Relaxed structures: Fm-3m TaC(100) on Fm-3m YP(100)

8 cells of TaC(100) on 5 of YP(100), with [010] along [01-3]; the film is strained by +0.6% and +0.6% in the plane and +0.1% along its normal. The learned potential PET-MAD placed the film on the substrate, for up to three pairs of terminations. DFT then relaxed up to 6 Å on each side of the interface, with the rest of the substrate held and the rest of the film rigid, and the same atoms of each slab alone.

The interface (48 C, 25 P, 48 Ta and 25 Y atoms), relaxed in r2SCAN+rVV10:
146
Lattice="4.009 8.018 0 -8.018 4.009 0 0 0 38.4" pbc="T T F"
P -2.004 2.008 6.565
P -6.013 6.017 6.565
P -2.004 6.017 6.565
P 2.005 6.017 6.565
P -2.004 10.026 6.565
Y -0.001 0.004 6.683
Y -4.01 4.013 6.683
Y -0.001 4.013 6.683
Y -4.01 8.022 6.683
Y -0.001 8.022 6.683
P -0.003 0.002 9.437
Y -2.005 2.006 9.411
P -4.012 4.011 9.437
P -0.003 4.011 9.437
Y -6.014 6.015 9.411
Y -2.005 6.015 9.411
Y 2.004 6.015 9.411
P -4.012 8.02 9.437
P -0.003 8.02 9.437
Y -2.005 10.024 9.411
Y 0 0 12.256
P -2.005 2.005 12.256
Y -4.009 4.009 12.256
Y 0 4.009 12.256
P -6.013 6.014 12.256
P -2.004 6.014 12.256
P 2.004 6.013 12.256
Y -4.009 8.018 12.256
Y 0 8.018 12.256
P -2.004 10.023 12.256
Y -2.011 1.971 15.088
P -8.012 4.015 15.098
P -4.021 4.008 15.088
P 0.003 3.998 15.076
Y -6.031 6.019 15.079
Y -1.978 6.008 15.069
Y 2.022 6.026 15.081
P -3.992 8.011 15.091
P -0.002 8.006 15.093
Y -2.007 10.021 15.086
Y -4.06 3.982 17.789
Y 0.021 3.992 17.827
Y -3.923 8.085 17.826
P -2.111 1.955 17.931
P -1.937 5.918 17.924
P 2.101 6.003 17.907
Y 0.056 7.885 17.925
Y -0.063 0.074 17.95
P -6.028 6.104 17.984
P -1.999 10.047 18.028
C -0.501 0.275 20.529
C 0.415 7.37 20.544
Ta -2.489 1.426 20.646
C 1.408 4.301 20.632
Ta 2.386 6.248 20.618
C -3.616 9.272 20.638
Ta 0.566 2.283 20.733
C -4.498 2.351 20.679
C -1.525 3.371 20.656
C -5.514 5.257 20.722
C -2.606 6.339 20.742
Ta -6.494 3.254 20.766
Ta -0.676 5.372 20.779
Ta -1.602 8.363 20.764
Ta -3.546 4.354 20.939
Ta -4.578 7.245 20.862
Ta -0.54 0.336 22.832
C 2.439 6.319 22.842
Ta 0.421 7.391 22.845
C -2.533 1.317 22.853
C 0.455 2.287 22.869
Ta -1.437 3.246 22.91
C -6.564 3.299 22.883
Ta 1.391 4.283 22.896
C -0.556 5.335 22.89
C -4.568 7.317 22.923
C -1.556 8.337 22.876
Ta -3.529 9.317 22.895
Ta -0.563 10.228 22.919
C -3.556 4.316 22.953
Ta -5.668 5.32 22.961
Ta -2.498 6.43 22.973
Ta 2.445 6.305 25.048
C -0.557 0.287 25.105
Ta -2.552 1.315 25.07
C -4.549 2.318 25.13
Ta 0.453 2.32 25.08
Ta -6.557 3.298 25.072
C -1.56 3.312 25.127
Ta -3.554 4.306 25.103
C 1.458 4.324 25.128
C -5.554 5.304 25.145
Ta -0.55 5.304 25.072
Ta -4.568 7.317 25.093
C 0.463 7.316 25.111
Ta -1.549 8.336 25.084
C -3.578 9.331 25.127
C -2.559 6.311 25.152
Ta -0.55 0.302 27.352
C -2.555 1.305 27.352
Ta -4.559 2.307 27.352
C 0.452 2.307 27.352
C -6.564 3.309 27.352
Ta -1.553 3.309 27.352
C -3.557 4.311 27.352
Ta 1.454 4.311 27.352
Ta -5.562 5.314 27.352
C -0.55 5.314 27.352
Ta -2.555 6.316 27.352
C 2.456 6.316 27.352
C -4.559 7.318 27.352
Ta 0.452 7.318 27.352
C -1.553 8.32 27.352
Ta -3.557 9.323 27.352
Ta -2.555 1.304 29.521
Ta 0.452 2.307 29.521
Ta -6.564 3.309 29.521
Ta -3.557 4.311 29.521
Ta -0.55 5.314 29.521
Ta 2.456 6.316 29.521
Ta -4.559 7.318 29.521
Ta -1.553 8.32 29.521
C -0.551 0.303 29.597
C -4.56 2.307 29.597
C -1.553 3.31 29.597
C 1.454 4.312 29.597
C -5.562 5.314 29.597
C -2.555 6.316 29.597
C 0.452 7.319 29.597
C -3.557 9.323 29.597
Ta -0.547 0.307 31.652
Ta -4.556 2.311 31.652
Ta -1.549 3.313 31.652
Ta 1.458 4.316 31.652
Ta -5.558 5.318 31.652
Ta -2.551 6.32 31.652
Ta 0.456 7.322 31.652
Ta -3.553 9.327 31.652
C -2.551 1.306 31.87
C 0.456 2.309 31.87
C -6.56 3.311 31.87
C -3.554 4.313 31.87
C -0.547 5.315 31.87
C 2.46 6.318 31.87
C -4.556 7.32 31.87
C -1.549 8.322 31.87

The strained slab of Fm-3m TaC(100) alone (48 C and 48 Ta atoms), relaxed in r2SCAN+rVV10:
96
Lattice="4.009 8.018 0 -8.018 4.009 0 0 0 25.6" pbc="T T F"
C -1.234 3.112 7.184
C 1.773 4.114 7.184
C -5.243 5.116 7.184
C -2.236 6.119 7.184
C 0.771 7.121 7.184
C 3.777 8.123 7.184
C -3.238 9.125 7.184
C -0.231 10.127 7.184
Ta 0.771 2.11 7.367
Ta -3.238 4.114 7.367
Ta -0.232 5.116 7.367
Ta 2.775 6.119 7.367
Ta -4.24 7.121 7.367
Ta -1.234 8.123 7.367
Ta 1.773 9.125 7.367
Ta -2.236 11.13 7.367
C 0.771 2.109 9.434
C -3.238 4.114 9.434
C -0.232 5.116 9.434
C 2.775 6.118 9.434
C -4.241 7.12 9.434
C -1.234 8.123 9.434
C 1.773 9.125 9.434
C -2.236 11.13 9.434
Ta -1.234 3.111 9.495
Ta 1.773 4.114 9.495
Ta -5.243 5.116 9.495
Ta -2.236 6.118 9.495
Ta 0.771 7.121 9.495
Ta 3.777 8.123 9.495
Ta -3.239 9.125 9.495
Ta -0.232 10.127 9.495
Ta 0.768 2.113 11.642
Ta -3.24 4.118 11.642
Ta -0.234 5.12 11.642
Ta 2.773 6.122 11.642
Ta -4.243 7.124 11.642
Ta -1.236 8.127 11.642
Ta 1.771 9.129 11.642
Ta -2.238 11.133 11.642
C -1.236 3.115 11.696
C 1.771 4.118 11.696
C -5.245 5.12 11.696
C -2.238 6.122 11.696
C 0.769 7.124 11.696
C 3.776 8.127 11.696
C -3.24 9.129 11.696
C -0.233 10.131 11.696
C 0.771 2.11 13.908
Ta -1.234 3.112 13.908
C -3.238 4.115 13.908
Ta 1.773 4.115 13.908
Ta -5.243 5.117 13.908
C -0.231 5.117 13.908
Ta -2.236 6.119 13.908
C 2.775 6.119 13.908
C -4.24 7.121 13.908
Ta 0.771 7.121 13.908
C -1.234 8.124 13.908
Ta 3.778 8.124 13.908
Ta -3.238 9.126 13.908
C 1.773 9.126 13.908
Ta -0.231 10.128 13.908
C -2.236 11.13 13.908
Ta 0.771 2.11 16.077
Ta -3.238 4.114 16.077
Ta -0.231 5.117 16.077
Ta 2.775 6.119 16.077
Ta -4.24 7.121 16.077
Ta -1.234 8.123 16.077
Ta 1.773 9.126 16.077
Ta -2.236 11.13 16.077
C -1.234 3.113 16.153
C 1.773 4.115 16.153
C -5.243 5.117 16.153
C -2.236 6.12 16.153
C 0.771 7.122 16.153
C 3.777 8.124 16.153
C -3.238 9.126 16.153
C -0.232 10.129 16.153
Ta -1.23 3.117 18.208
Ta 1.777 4.119 18.208
Ta -5.239 5.121 18.208
Ta -2.232 6.123 18.208
Ta 0.775 7.126 18.208
Ta 3.781 8.128 18.208
Ta -3.234 9.13 18.208
Ta -0.228 10.132 18.208
C 0.774 2.112 18.426
C -3.235 4.116 18.426
C -0.228 5.119 18.426
C 2.779 6.121 18.426
C -4.237 7.123 18.426
C -1.23 8.125 18.426
C 1.777 9.127 18.426
C -2.232 11.132 18.426
